Relaxed structures from a DFT study of these cases:
- Ge in place of one Si atom in the top plane of the Co/Si-terminated CoSi(100) surface
- Ge in place of one Si atom 0.6 Å below the Co/Si-terminated CoSi(100) surface
- Ge in place of one Si atom 3.0 Å below the Co/Si-terminated CoSi(100) surface
- Ge in place of one Si atom 4.4 Å below the Co/Si-terminated CoSi(100) surface

They can include metastable forms, forms that only their symmetry keeps from distorting, and reference structures, such as a clean host or a free molecule. Many lattices were held, and may come from another functional. Learned potentials proposed many of the starting structures, and made any amorphous part.

A slab (40 Co, 1 Ge and 39 Si atoms), relaxed in rev-vdW-DF2 with the first 24 atoms held:
80
Lattice="8.833 0 0 0 8.833 0 0 0 23.3" pbc="T T F"
Co 3.776 1.568 5.5
Co 8.193 1.568 5.5
Co 3.776 5.985 5.5
Co 8.193 5.985 5.5
Si 2.903 3.722 5.555
Si 7.319 3.722 5.555
Si 2.903 8.139 5.555
Si 7.319 8.139 5.555
Si 1.514 1.514 6.374
Si 5.93 1.514 6.374
Co 0.64 3.776 6.428
Co 5.056 3.776 6.428
Si 1.514 5.93 6.374
Si 5.93 5.93 6.374
Co 0.64 8.193 6.428
Co 5.056 8.193 6.428
Co 2.848 2.848 7.708
Co 7.265 2.848 7.708
Co 2.848 7.265 7.708
Co 7.265 7.265 7.708
Si 3.722 0.695 7.763
Si 8.139 0.695 7.763
Si 3.722 5.111 7.763
Si 8.139 5.111 7.763
Co 1.576 0.632 8.633
Co 5.993 0.632 8.632
Si 0.688 2.892 8.568
Si 5.104 2.892 8.566
Co 1.576 5.047 8.632
Co 5.993 5.047 8.631
Si 0.688 7.309 8.566
Si 5.105 7.309 8.565
Co 3.776 1.554 9.921
Co 8.196 1.554 9.922
Co 3.777 5.971 9.918
Co 8.195 5.97 9.919
Si 2.901 3.707 9.975
Si 7.321 3.708 9.974
Si 2.903 8.126 9.972
Si 7.321 8.127 9.973
Si 1.512 1.502 10.795
Si 5.93 1.503 10.786
Co 0.643 3.755 10.838
Co 5.058 3.759 10.828
Si 1.512 5.918 10.785
Si 5.93 5.921 10.782
Co 0.642 8.178 10.832
Co 5.057 8.178 10.829
Co 2.84 2.837 12.129
Co 7.258 2.837 12.123
Co 2.84 7.255 12.119
Co 7.258 7.255 12.12
Si 3.719 0.674 12.195
Si 8.148 0.676 12.2
Si 3.725 5.091 12.186
Si 8.143 5.087 12.19
Co 1.572 0.649 13.032
Co 5.992 0.648 13.011
Si 0.704 2.888 13.027
Si 5.114 2.898 12.998
Co 1.574 5.069 13.011
Co 5.991 5.067 13.008
Si 0.693 7.314 12.999
Si 5.11 7.313 12.994
Co 3.748 1.575 14.305
Co 8.13 1.568 14.314
Co 3.728 5.985 14.302
Co 8.139 5.984 14.304
Si 2.9 3.742 14.511
Si 7.313 3.741 14.523
Si 7.308 8.149 14.523
Si 2.898 8.152 14.511
Co 0.673 3.83 15.125
Co 5.1 3.797 15.109
Co 0.667 8.165 15.122
Co 5.095 8.205 15.106
Si 5.89 1.592 15.172
Si 1.474 6.005 15.174
Si 5.888 6.008 15.163
Ge 1.45 1.577 15.394

A slab (40 Co, 1 Ge and 39 Si atoms), relaxed in rev-vdW-DF2 with the first 24 atoms held:
80
Lattice="8.833 0 0 0 8.833 0 0 0 23.3" pbc="T T F"
Co 3.776 1.568 5.5
Co 8.193 1.568 5.5
Co 3.776 5.985 5.5
Co 8.193 5.985 5.5
Si 2.903 3.722 5.555
Si 7.319 3.722 5.555
Si 2.903 8.139 5.555
Si 7.319 8.139 5.555
Si 1.514 1.514 6.374
Si 5.93 1.514 6.374
Co 0.64 3.776 6.428
Co 5.056 3.776 6.428
Si 1.514 5.93 6.374
Si 5.93 5.93 6.374
Co 0.64 8.193 6.428
Co 5.056 8.193 6.428
Co 2.848 2.848 7.708
Co 7.265 2.848 7.708
Co 2.848 7.265 7.708
Co 7.265 7.265 7.708
Si 3.722 0.695 7.763
Si 8.139 0.695 7.763
Si 3.722 5.111 7.763
Si 8.139 5.111 7.763
Co 1.576 0.632 8.632
Co 5.993 0.632 8.631
Si 0.689 2.893 8.567
Si 5.104 2.893 8.566
Co 1.576 5.048 8.632
Co 5.992 5.049 8.631
Si 0.688 7.308 8.566
Si 5.103 7.308 8.566
Co 3.779 1.553 9.918
Co 8.194 1.554 9.919
Co 3.776 5.969 9.924
Co 8.195 5.969 9.921
Si 2.904 3.709 9.974
Si 7.319 3.709 9.973
Si 2.903 8.124 9.974
Si 7.32 8.124 9.97
Si 1.514 1.503 10.786
Si 5.929 1.504 10.785
Co 0.644 3.759 10.834
Co 5.058 3.759 10.831
Si 1.515 5.918 10.792
Si 5.927 5.919 10.786
Co 0.644 8.175 10.828
Co 5.057 8.177 10.827
Co 2.838 2.833 12.113
Co 7.255 2.838 12.123
Co 2.843 7.257 12.126
Co 7.257 7.255 12.118
Si 3.724 0.676 12.196
Si 8.144 0.674 12.183
Si 3.717 5.082 12.208
Si 8.144 5.09 12.188
Co 1.576 0.649 13.022
Co 5.991 0.646 13.007
Si 0.704 2.898 13.01
Si 5.101 2.896 13.004
Co 1.572 5.066 13.028
Co 5.988 5.066 13.009
Si 0.697 7.312 12.997
Si 5.11 7.314 12.993
Co 3.744 1.55 14.323
Co 8.142 1.555 14.297
Co 3.738 6.013 14.321
Co 8.143 5.989 14.298
Si 7.319 3.73 14.498
Si 2.895 8.16 14.549
Si 7.311 8.151 14.517
Ge 2.914 3.755 14.792
Co 0.629 3.784 15.128
Co 5.17 3.791 15.133
Co 0.668 8.203 15.116
Co 5.105 8.209 15.109
Si 1.442 1.565 15.184
Si 5.911 1.577 15.164
Si 1.446 6.019 15.18
Si 5.906 6.019 15.161

A slab (40 Co, 1 Ge and 39 Si atoms), relaxed in rev-vdW-DF2 with the first 24 atoms held:
80
Lattice="8.833 0 0 0 8.833 0 0 0 23.3" pbc="T T F"
Co 3.776 1.568 5.5
Co 8.193 1.568 5.5
Co 3.776 5.985 5.5
Co 8.193 5.985 5.5
Si 2.903 3.722 5.555
Si 7.319 3.722 5.555
Si 2.903 8.139 5.555
Si 7.319 8.139 5.555
Si 1.514 1.514 6.374
Si 5.93 1.514 6.374
Co 0.64 3.776 6.428
Co 5.056 3.776 6.428
Si 1.514 5.93 6.374
Si 5.93 5.93 6.374
Co 0.64 8.193 6.428
Co 5.056 8.193 6.428
Co 2.848 2.848 7.708
Co 7.265 2.848 7.708
Co 2.848 7.265 7.708
Co 7.265 7.265 7.708
Si 3.722 0.695 7.763
Si 8.139 0.695 7.763
Si 3.722 5.111 7.763
Si 8.139 5.111 7.763
Co 1.577 0.633 8.636
Co 5.995 0.63 8.63
Si 0.687 2.895 8.566
Si 5.107 2.895 8.565
Co 1.575 5.048 8.633
Co 5.993 5.046 8.633
Si 0.687 7.311 8.567
Si 5.106 7.307 8.567
Co 3.78 1.566 9.902
Co 8.192 1.557 9.92
Co 3.778 5.965 9.921
Co 8.194 5.971 9.922
Si 2.902 3.711 9.979
Si 7.317 3.711 9.978
Si 2.902 8.113 9.966
Si 7.322 8.124 9.976
Si 1.5 1.518 10.79
Si 5.941 1.506 10.781
Co 0.634 3.765 10.835
Co 5.059 3.759 10.842
Si 1.507 5.918 10.789
Si 5.931 5.919 10.789
Co 0.645 8.181 10.834
Co 5.072 8.163 10.82
Co 7.253 2.839 12.134
Co 2.823 2.872 12.138
Co 2.824 7.227 12.128
Co 7.262 7.254 12.128
Ge 3.719 0.673 12.221
Si 8.145 0.677 12.2
Si 3.723 5.09 12.204
Si 8.14 5.093 12.201
Co 1.533 0.656 13.047
Co 6.021 0.651 13.036
Si 0.684 2.904 13.017
Si 5.112 2.914 13.027
Co 1.566 5.069 13.034
Co 5.993 5.07 13.025
Si 0.688 7.318 13.015
Si 5.123 7.301 13.01
Co 8.137 1.577 14.331
Co 3.722 5.995 14.323
Co 8.139 5.988 14.322
Co 3.721 1.596 14.376
Si 7.306 8.154 14.55
Si 7.307 3.746 14.552
Si 2.889 3.756 14.562
Si 2.877 8.158 14.595
Co 0.671 3.796 15.133
Co 5.095 3.806 15.135
Co 0.664 8.207 15.139
Co 5.089 8.213 15.114
Si 1.46 1.595 15.198
Si 5.888 1.599 15.188
Si 1.464 6.01 15.188
Si 5.886 6.015 15.183

A slab (40 Co, 1 Ge and 39 Si atoms), relaxed in rev-vdW-DF2 with the first 24 atoms held:
80
Lattice="8.833 0 0 0 8.833 0 0 0 23.3" pbc="T T F"
Co 3.776 1.568 5.5
Co 8.193 1.568 5.5
Co 3.776 5.985 5.5
Co 8.193 5.985 5.5
Si 2.903 3.722 5.555
Si 7.319 3.722 5.555
Si 2.903 8.139 5.555
Si 7.319 8.139 5.555
Si 1.514 1.514 6.374
Si 5.93 1.514 6.374
Co 0.64 3.776 6.428
Co 5.056 3.776 6.428
Si 1.514 5.93 6.374
Si 5.93 5.93 6.374
Co 0.64 8.193 6.428
Co 5.056 8.193 6.428
Co 2.848 2.848 7.708
Co 7.265 2.848 7.708
Co 2.848 7.265 7.708
Co 7.265 7.265 7.708
Si 3.722 0.695 7.763
Si 8.139 0.695 7.763
Si 3.722 5.111 7.763
Si 8.139 5.111 7.763
Co 1.577 0.627 8.631
Co 5.994 0.615 8.607
Si 0.693 2.897 8.566
Si 5.095 2.9 8.557
Co 1.577 5.05 8.635
Co 5.994 5.047 8.638
Si 0.689 7.309 8.567
Si 5.103 7.304 8.567
Co 3.747 1.557 9.914
Co 8.225 1.561 9.916
Co 3.773 5.972 9.922
Co 8.201 5.97 9.927
Si 2.903 3.713 9.983
Si 7.338 3.725 9.982
Si 2.898 8.123 9.982
Si 7.329 8.113 9.97
Si 1.519 1.506 10.798
Ge 5.93 1.503 10.793
Co 0.652 3.766 10.844
Co 5.051 3.791 10.845
Si 1.516 5.924 10.795
Si 5.934 5.925 10.796
Co 5.044 8.146 10.843
Co 0.643 8.181 10.841
Co 2.85 2.838 12.14
Co 2.839 7.253 12.141
Co 7.263 7.261 12.134
Si 3.717 0.662 12.216
Si 8.159 0.676 12.224
Co 7.279 2.859 12.158
Si 3.727 5.097 12.21
Si 8.149 5.097 12.209
Co 1.577 0.653 13.036
Si 0.702 2.903 13.019
Si 5.115 2.915 13.032
Co 1.581 5.071 13.032
Co 5.998 5.076 13.035
Si 0.696 7.317 13.017
Si 5.115 7.314 13.02
Co 6.001 0.642 13.063
Co 3.738 1.57 14.329
Co 8.154 1.574 14.34
Co 3.733 5.988 14.331
Co 8.151 5.99 14.33
Si 2.905 3.741 14.551
Si 7.322 3.744 14.552
Si 2.901 8.157 14.556
Si 7.319 8.157 14.564
Co 0.691 3.796 15.132
Co 5.105 3.799 15.141
Co 0.687 8.21 15.132
Co 5.1 8.209 15.137
Si 1.483 1.595 15.191
Si 5.896 1.597 15.2
Si 1.479 6.012 15.187
Si 5.896 6.013 15.191
